Relaxed structures from a DFT study of interstitial N at the perfect screw dislocation in Si (Fd-3m)

They can include metastable forms and reference structures, such as a clean host or a free molecule. Learned potentials proposed many of the starting structures, and made any amorphous part.

The defect in the dipole's cell (NSi576, charge +1), relaxed in r2SCAN:
577
Lattice="20.3435 -18.8596 1.9249 19.8426 18.8596 -1.9245 0 0 15.3992" pbc="T T T"
Si 28.89 9.816 -0.932
Si 13.283 8.966 -0.713
Si 26.654 9.075 -0.726
Si 13.277 6.611 -0.641
Si 15.508 9.758 -0.581
Si 15.516 12.106 -0.568
Si 24.413 13.007 -0.572
Si 17.757 5.89 -0.476
Si 24.435 5.929 -0.529
Si 19.979 6.688 -0.457
Si 19.97 9.045 -0.503
Si 22.194 9.846 -0.537
Si 22.188 12.204 -0.488
Si 17.725 12.931 -0.459
Si 17.786 3.533 -0.331
Si 17.711 15.287 -0.33
Si 19.92 16.103 -0.298
Si 13.566 -0.45 0.045
Si 15.729 0.37 -0.036
Si 39.073 0.389 0.016
Si 19.858 18.453 -0.04
Si 5.603 0.438 0.085
Si 28.75 0.544 0.238
Si 24.629 -3.507 0.377
Si 13.501 -2.809 0.36
Si 5.49 2.783 0.362
Si 34.525 3.474 0.418
Si 26.848 -2.699 0.506
Si 11.317 -3.701 0.647
Si 32.307 2.645 0.563
Si 7.72 3.508 0.607
Si 11.305 -6.02 0.728
Si 7.71 5.882 0.698
Si 29.137 -6.679 0.814
Si 30.015 6.667 0.887
Si 30.023 9.026 0.945
Si 9.924 6.65 1.039
Si 9.921 9.013 0.954
Si 9.055 -6.686 1.057
Si 31.357 -5.923 1.146
Si 31.356 -3.556 1.215
Si 27.759 6.008 1.182
Si 12.157 9.753 1.17
Si 25.547 9.847 1.248
Si 12.202 2.681 1.343
Si 27.742 3.691 1.253
Si 14.407 5.851 1.334
Si 25.545 12.211 1.305
Si 14.393 12.859 1.341
Si 6.765 -2.671 1.383
Si 16.629 6.652 1.429
Si 23.323 6.708 1.407
Si 16.624 9.009 1.375
Si 23.317 9.065 1.373
Si 18.846 9.809 1.423
Si 4.545 -3.49 1.501
Si 33.585 -2.823 1.475
Si 25.559 2.795 1.529
Si 14.422 3.492 1.484
Si 21.101 5.908 1.477
Si 18.839 12.163 1.464
Si 21.058 12.968 1.461
Si 10.284 -0.55 1.603
Si 18.909 2.743 1.629
Si 21.122 3.551 1.611
Si 21.032 15.321 1.602
Si 33.487 -0.482 1.782
Si 25.481 0.434 1.82
Si 16.774 -0.427 1.948
Si 23.318 -0.382 1.904
Si 2.203 0.416 1.911
Si 12.402 0.356 1.88
Si 18.979 0.391 1.895
Si 35.704 0.357 1.916
Si 6.68 -0.344 2.032
Si 19.166 -16.121 2.195
Si 21.376 -15.305 2.21
Si 21.268 -3.54 2.198
Si 16.826 -2.781 2.182
Si 23.476 -2.723 2.238
Si 21.35 -12.951 2.339
Si 19.083 -6.7 2.337
Si 21.301 -5.894 2.342
Si 14.616 -3.587 2.29
Si 35.66 2.698 2.284
Si 4.363 3.572 2.288
Si 16.884 -12.219 2.387
Si 23.568 -12.15 2.408
Si 16.875 -9.861 2.433
Si 23.561 -9.794 2.436
Si 19.096 -9.056 2.384
Si 14.629 -5.942 2.425
Si 14.66 -13.023 2.486
Si 25.777 -6.638 2.498
Si 28.008 -3.518 2.542
Si 10.153 -2.774 2.515
Si 12.413 -9.09 2.64
Si 25.78 -8.991 2.567
Si 12.416 -6.742 2.64
Si 31.154 3.459 2.612
Si 28.012 -5.881 2.676
Si 28.756 0.569 2.723
Si 8.815 2.869 2.653
Si 31.158 5.827 2.733
Si 8.712 0.563 2.933
Si 28.902 9.804 2.932
Si 11.058 5.853 3.034
Si 32.505 -6.758 3.074
Si 7.937 -5.877 3.051
Si 30.225 -2.828 3.138
Si 28.898 2.859 3.087
Si 13.276 9.004 3.15
Si 7.948 -3.505 3.162
Si 11.061 3.486 3.177
Si 13.282 6.641 3.218
Si 26.664 6.713 3.17
Si 26.663 9.069 3.154
Si 34.749 -3.666 3.347
Si 24.439 5.93 3.331
Si 19.969 9.036 3.348
Si 15.502 9.789 3.286
Si 22.192 9.838 3.312
Si 15.496 12.148 3.312
Si 24.41 12.997 3.268
Si 17.754 5.875 3.378
Si 19.975 6.68 3.391
Si 22.188 12.195 3.361
Si 17.718 12.942 3.397
Si 36.933 -2.793 3.535
Si 3.398 -2.719 3.484
Si 15.56 2.702 3.466
Si 17.776 3.518 3.517
Si 24.453 3.576 3.455
Si 17.697 15.298 3.53
Si 22.24 2.769 3.558
Si 19.909 16.11 3.56
Si 26.751 -0.346 3.687
Si 3.246 -0.379 3.825
Si 20.09 -0.4 3.848
Si 36.88 -0.437 3.787
Si 32.476 0.307 3.811
Si 15.6 0.359 3.823
Si 22.279 0.418 3.819
Si 39.088 0.382 3.84
Si 19.839 18.459 3.835
Si 13.376 -0.458 3.928
Si 5.411 0.435 3.902
Si 30.328 -0.6 3.959
Si 22.496 -16.095 4.109
Si 17.945 -3.569 4.121
Si 20.155 -2.753 4.095
Si 18.035 -15.347 4.153
Si 24.62 -3.491 4.222
Si 13.486 -2.803 4.209
Si 5.477 2.795 4.212
Si 18.008 -12.991 4.289
Si 24.687 -12.934 4.335
Si 20.228 -12.181 4.274
Si 20.218 -9.824 4.311
Si 22.44 -9.019 4.347
Si 15.752 -6.729 4.337
Si 22.43 -6.661 4.291
Si 17.969 -5.925 4.256
Si 26.839 -2.672 4.324
Si 34.519 3.471 4.274
Si 15.756 -9.086 4.374
Si 24.652 -5.853 4.379
Si 32.313 2.619 4.432
Si 13.539 -12.248 4.458
Si 26.909 -12.154 4.501
Si 13.538 -9.894 4.517
Si 26.904 -9.8 4.509
Si 11.256 -3.529 4.462
Si 7.66 3.687 4.492
Si 11.265 -5.905 4.564
Si 7.671 6.007 4.563
Si 29.133 -9.053 4.749
Si 29.131 -6.698 4.668
Si 30.044 6.59 4.747
Si 9.928 9.032 4.807
Si 30.033 8.973 4.799
Si 9.055 -6.684 4.919
Si 9.923 6.672 4.885
Si 31.384 -6.043 4.984
Si 31.382 -3.726 5.024
Si 27.807 5.873 5.046
Si 12.156 9.788 5.05
Si 27.811 3.499 5.136
Si 25.532 9.869 5.095
Si 6.774 -2.699 5.203
Si 12.213 2.652 5.221
Si 14.407 5.839 5.182
Si 16.624 9.01 5.225
Si 23.313 9.066 5.224
Si 25.532 12.223 5.158
Si 14.374 12.935 5.236
Si 4.553 -3.505 5.34
Si 33.617 -2.979 5.259
Si 14.431 3.475 5.337
Si 21.095 5.909 5.326
Si 16.629 6.649 5.279
Si 23.314 6.709 5.258
Si 18.848 9.81 5.272
Si 18.843 12.167 5.312
Si 21.064 12.973 5.309
Si 25.577 2.781 5.381
Si 21.042 15.33 5.447
Si 33.762 -0.668 5.495
Si 8.691 0.533 5.452
Si 18.902 2.74 5.476
Si 21.114 3.554 5.457
Si 25.673 0.436 5.638
Si 6.575 -0.374 5.735
Si 23.449 -0.377 5.745
Si 18.96 0.387 5.721
Si 16.772 -0.433 5.751
Si 2.202 0.417 5.809
Si 35.832 0.355 5.784
Si 12.298 0.326 5.873
Si 19.163 -16.128 6.04
Si 16.819 -2.784 6.021
Si 21.377 -15.316 6.057
Si 14.61 -3.596 6.134
Si 21.28 -3.532 6.053
Si 23.496 -2.718 6.098
Si 35.653 2.696 6.142
Si 4.364 3.577 6.142
Si 21.353 -12.959 6.186
Si 16.881 -12.221 6.239
Si 19.095 -9.054 6.236
Si 19.087 -6.697 6.19
Si 21.306 -5.889 6.194
Si 14.659 -13.028 6.345
Si 23.573 -12.156 6.258
Si 16.874 -9.861 6.285
Si 23.562 -9.799 6.285
Si 25.774 -6.655 6.343
Si 14.627 -5.952 6.265
Si 25.789 -9.017 6.411
Si 12.405 -6.739 6.441
Si 27.971 -3.512 6.368
Si 30.071 -0.597 6.388
Si 8.823 2.757 6.359
Si 12.407 -9.098 6.46
Si 28.002 -5.877 6.523
Si 10.162 -2.884 6.506
Si 31.176 3.326 6.554
Si 31.172 5.755 6.622
Si 10.266 -0.577 6.781
Si 28.895 9.803 6.758
Si 7.919 -5.868 6.903
Si 30.226 -2.892 6.857
Si 11.042 5.852 6.875
Si 32.498 -6.714 6.978
Si 7.917 -3.501 7.037
Si 32.193 -0.006 7.006
Si 11.03 3.483 6.998
Si 26.656 6.718 6.967
Si 13.282 8.977 6.991
Si 26.658 9.068 6.972
Si 28.905 2.745 7.091
Si 13.278 6.62 7.06
Si 15.499 9.788 7.132
Si 24.413 13.009 7.127
Si 17.76 5.883 7.228
Si 24.439 5.924 7.17
Si 19.98 6.687 7.243
Si 19.973 9.043 7.199
Si 22.195 9.846 7.163
Si 15.498 12.151 7.158
Si 22.19 12.204 7.213
Si 17.721 12.942 7.244
Si 34.699 -3.56 7.272
Si 3.417 -2.719 7.325
Si 15.577 2.71 7.324
Si 24.447 3.569 7.298
Si 36.92 -2.778 7.401
Si 22.234 2.766 7.397
Si 17.787 3.528 7.37
Si 17.703 15.297 7.377
Si 19.915 16.109 7.404
Si 22.279 0.413 7.623
Si 13.566 -0.452 7.744
Si 3.377 -0.375 7.682
Si 20.073 -0.403 7.675
Si 26.623 -0.381 7.693
Si 36.88 -0.43 7.699
Si 15.729 0.367 7.664
Si 39.07 0.393 7.713
Si 19.856 18.46 7.66
Si 5.601 0.443 7.782
Si 20.147 -2.753 7.94
Si 22.495 -16.089 7.967
Si 18.032 -15.351 8.003
Si 17.935 -3.566 7.967
Si 28.732 0.533 7.967
Si 18.01 -12.992 8.137
Si 20.23 -12.184 8.119
Si 22.429 -6.666 8.141
Si 17.96 -5.923 8.104
Si 24.631 -3.51 8.08
Si 13.501 -2.811 8.058
Si 5.491 2.788 8.059
Si 34.548 3.505 8.147
Si 24.695 -12.925 8.194
Si 20.219 -9.827 8.158
Si 15.749 -9.089 8.224
Si 22.44 -9.022 8.195
Si 15.741 -6.729 8.187
Si 24.652 -5.866 8.23
Si 26.852 -2.702 8.217
Si 13.53 -12.246 8.313
Si 11.317 -3.703 8.345
Si 7.722 3.515 8.304
Si 26.91 -12.121 8.398
Si 13.52 -9.876 8.364
Si 26.912 -9.768 8.386
Si 11.305 -6.023 8.425
N 32.579 0.848 8.432
Si 32.365 2.629 8.448
Si 7.714 5.891 8.396
Si 29.147 -6.647 8.518
Si 29.149 -9.017 8.601
Si 30.024 6.649 8.575
Si 30.026 9.015 8.633
Si 9.928 6.665 8.737
Si 9.928 9.032 8.652
Si 9.057 -6.695 8.751
Si 31.36 -5.847 8.842
Si 31.334 -3.449 8.922
Si 27.766 6.001 8.881
Si 12.16 9.792 8.862
Si 25.547 9.847 8.943
Si 12.203 2.681 9.042
Si 27.747 3.684 8.956
Si 14.408 5.851 9.031
Si 25.546 12.212 9.002
Si 14.355 13.007 9.028
Si 6.765 -2.666 9.081
Si 33.52 -2.567 9.102
Si 16.628 6.655 9.126
Si 23.323 6.707 9.103
Si 16.623 9.013 9.07
Si 23.319 9.064 9.07
Si 18.845 9.812 9.121
Si 4.546 -3.488 9.201
Si 25.561 2.793 9.23
Si 14.422 3.492 9.182
Si 21.102 5.906 9.175
Si 18.838 12.168 9.162
Si 21.057 12.97 9.159
Si 10.285 -0.55 9.301
Si 18.911 2.738 9.328
Si 21.122 3.549 9.308
Si 21.031 15.324 9.3
Si 25.482 0.435 9.535
Si 16.774 -0.43 9.646
Si 23.32 -0.382 9.609
Si 33.507 -0.152 9.595
Si 2.203 0.42 9.609
Si 12.402 0.357 9.578
Si 18.98 0.387 9.593
Si 6.679 -0.34 9.729
Si 35.78 0.422 9.65
Si 19.165 -16.116 9.895
Si 21.377 -15.301 9.907
Si 21.27 -3.539 9.899
Si 16.826 -2.783 9.88
Si 23.481 -2.723 9.941
Si 21.353 -12.946 10.037
Si 19.085 -6.697 10.036
Si 21.303 -5.892 10.042
Si 14.615 -3.589 9.989
Si 35.706 2.757 10.011
Si 4.367 3.577 9.985
Si 16.896 -12.21 10.09
Si 23.571 -12.145 10.106
Si 16.879 -9.854 10.133
Si 23.566 -9.787 10.135
Si 19.099 -9.052 10.083
Si 14.629 -5.945 10.123
Si 14.671 -12.999 10.197
Si 25.787 -6.624 10.2
Si 10.154 -2.774 10.212
Si 12.413 -9.093 10.335
Si 25.786 -8.979 10.268
Si 12.415 -6.744 10.336
Si 28.033 -3.489 10.263
Si 28.024 -5.856 10.384
Si 8.815 2.871 10.35
Si 31.146 3.531 10.364
Si 28.799 0.56 10.508
Si 31.155 5.883 10.45
Si 8.712 0.565 10.629
Si 28.895 9.821 10.612
Si 7.936 -5.872 10.741
Si 11.059 5.858 10.729
Si 32.502 -6.708 10.766
Si 28.898 2.867 10.797
Si 13.275 9.014 10.836
Si 26.662 9.073 10.849
Si 7.947 -3.501 10.856
Si 30.242 -2.752 10.897
Si 11.062 3.49 10.874
Si 13.282 6.649 10.91
Si 26.66 6.717 10.863
Si 34.673 -3.459 11.047
Si 24.436 5.933 11.028
Si 19.97 9.037 11.044
Si 15.493 9.819 10.96
Si 22.193 9.838 11.009
Si 15.481 12.189 10.972
Si 24.411 12.997 10.965
Si 17.755 5.872 11.071
Si 19.975 6.68 11.088
Si 22.189 12.195 11.057
Si 17.712 12.954 11.088
Si 36.919 -2.754 11.23
Si 3.397 -2.717 11.182
Si 15.56 2.702 11.163
Si 17.776 3.516 11.214
Si 24.448 3.579 11.152
Si 17.688 15.308 11.22
Si 22.238 2.77 11.255
Si 19.904 16.113 11.255
Si 26.759 -0.341 11.399
Si 3.245 -0.378 11.523
Si 20.088 -0.4 11.548
Si 36.912 -0.41 11.516
Si 15.6 0.359 11.521
Si 22.275 0.42 11.519
Si 19.85 18.461 11.54
Si 13.376 -0.458 11.626
Si 5.41 0.436 11.6
Si 39.111 0.401 11.55
Si 32.491 0.416 11.663
Si 22.5 -16.091 11.806
Si 17.945 -3.566 11.82
Si 20.155 -2.751 11.794
Si 30.381 -0.538 11.831
Si 18.072 -15.312 11.864
Si 24.627 -3.486 11.927
Si 13.487 -2.803 11.907
Si 5.476 2.795 11.91
Si 18.028 -12.963 11.995
Si 24.691 -12.929 12.034
Si 20.245 -12.165 11.974
Si 20.227 -9.811 12.01
Si 22.448 -9.01 12.046
Si 15.754 -6.721 12.036
Si 22.436 -6.653 11.991
Si 17.971 -5.92 11.955
Si 26.846 -2.665 12.04
Si 34.53 3.511 11.991
Si 15.761 -9.077 12.074
Si 24.658 -5.847 12.081
Si 13.545 -12.224 12.166
Si 26.913 -12.146 12.199
Si 13.541 -9.875 12.218
Si 26.911 -9.792 12.208
Si 11.257 -3.527 12.16
Si 32.298 2.729 12.188
Si 7.66 3.686 12.19
Si 11.265 -5.902 12.261
Si 7.67 6.005 12.261
Si 29.139 -9.039 12.449
Si 29.145 -6.68 12.372
Si 30.015 6.669 12.431
Si 9.928 9.026 12.504
Si 30.018 9.027 12.488
Si 9.052 -6.673 12.607
Si 9.922 6.669 12.582
Si 31.396 -6.011 12.688
Si 27.799 5.891 12.743
Si 12.158 9.776 12.743
Si 31.412 -3.692 12.754
Si 27.797 3.517 12.834
Si 25.531 9.872 12.792
Si 6.775 -2.699 12.901
Si 12.212 2.652 12.919
Si 14.406 5.841 12.875
Si 16.622 9.014 12.899
Si 23.312 9.068 12.922
Si 25.531 12.225 12.856
Si 14.382 12.914 12.918
Si 4.554 -3.505 13.037
Si 33.593 -2.789 13.04
Si 14.43 3.477 13.034
Si 21.093 5.911 13.024
Si 16.628 6.652 12.965
Si 23.312 6.711 12.956
Si 18.847 9.811 12.965
Si 18.841 12.169 13.003
Si 21.064 12.972 13.004
Si 8.691 0.532 13.15
Si 25.569 2.789 13.079
Si 21.041 15.328 13.141
Si 18.901 2.742 13.174
Si 21.112 3.556 13.155
Si 25.667 0.444 13.338
Si 6.574 -0.374 13.433
Si 23.445 -0.373 13.444
Si 33.675 -0.448 13.437
Si 18.958 0.39 13.421
Si 16.771 -0.431 13.45
Si 2.21 0.417 13.513
Si 35.837 0.377 13.489
Si 12.298 0.326 13.572
Si 19.187 -16.112 13.747
Si 16.82 -2.781 13.721
Si 21.395 -15.306 13.759
Si 14.611 -3.591 13.834
Si 21.28 -3.528 13.752
Si 23.494 -2.714 13.797
Si 35.685 2.713 13.838
Si 4.367 3.574 13.844
Si 21.363 -12.951 13.888
Si 16.894 -12.2 13.943
Si 19.103 -9.044 13.936
Si 19.09 -6.689 13.89
Si 21.309 -5.883 13.893
Si 23.58 -12.151 13.958
Si 16.881 -9.845 13.986
Si 23.567 -9.795 13.985
Si 25.781 -6.653 14.043
Si 14.63 -5.945 13.965
Si 14.671 -12.996 14.053
Si 25.793 -9.014 14.111
Si 12.407 -6.727 14.141
Si 27.999 -3.504 14.078
Si 8.821 2.755 14.057
Si 12.407 -9.083 14.162
Si 28.005 -5.869 14.224
Si 10.163 -2.884 14.206
Si 31.117 3.506 14.206
Si 30.349 -0.576 14.35
Si 31.136 5.869 14.296
Si 10.266 -0.577 14.48
Si 7.919 -5.868 14.601
Si 30.247 -2.886 14.592
Si 11.041 5.847 14.573
Si 32.505 -6.732 14.668
Si 7.917 -3.502 14.736
Si 11.029 3.48 14.697
Si 26.65 6.727 14.667
Si 28.899 2.774 14.779
Si 34.718 -3.595 14.951
Si 3.417 -2.721 15.022
Si 15.577 2.713 15.022
Si 24.443 3.574 14.998
Si 36.924 -2.78 15.098
Si 22.23 2.77 15.096
Si 32.377 0.328 15.276
Si 22.275 0.417 15.321
Si 3.38 -0.379 15.385
Si 20.07 -0.399 15.374
Si 26.637 -0.375 15.378
Si 36.885 -0.434 15.391
Si 20.146 -2.75 15.64
Si 22.5 -16.09 15.671
Si 18.052 -15.331 15.702
Si 17.936 -3.561 15.668
Si 18.02 -12.978 15.839
Si 20.238 -12.175 15.82
Si 22.431 -6.663 15.841
Si 17.963 -5.917 15.805
Si 24.693 -12.93 15.895
Si 20.224 -9.821 15.858
Si 15.753 -9.076 15.925
Si 22.444 -9.019 15.894
Si 15.744 -6.72 15.888
Si 24.653 -5.865 15.927
Si 13.527 -12.22 16.014
Si 26.907 -12.13 16.098
Si 13.525 -9.857 16.066
Si 26.905 -9.781 16.086
Si 29.141 -9.04 16.3
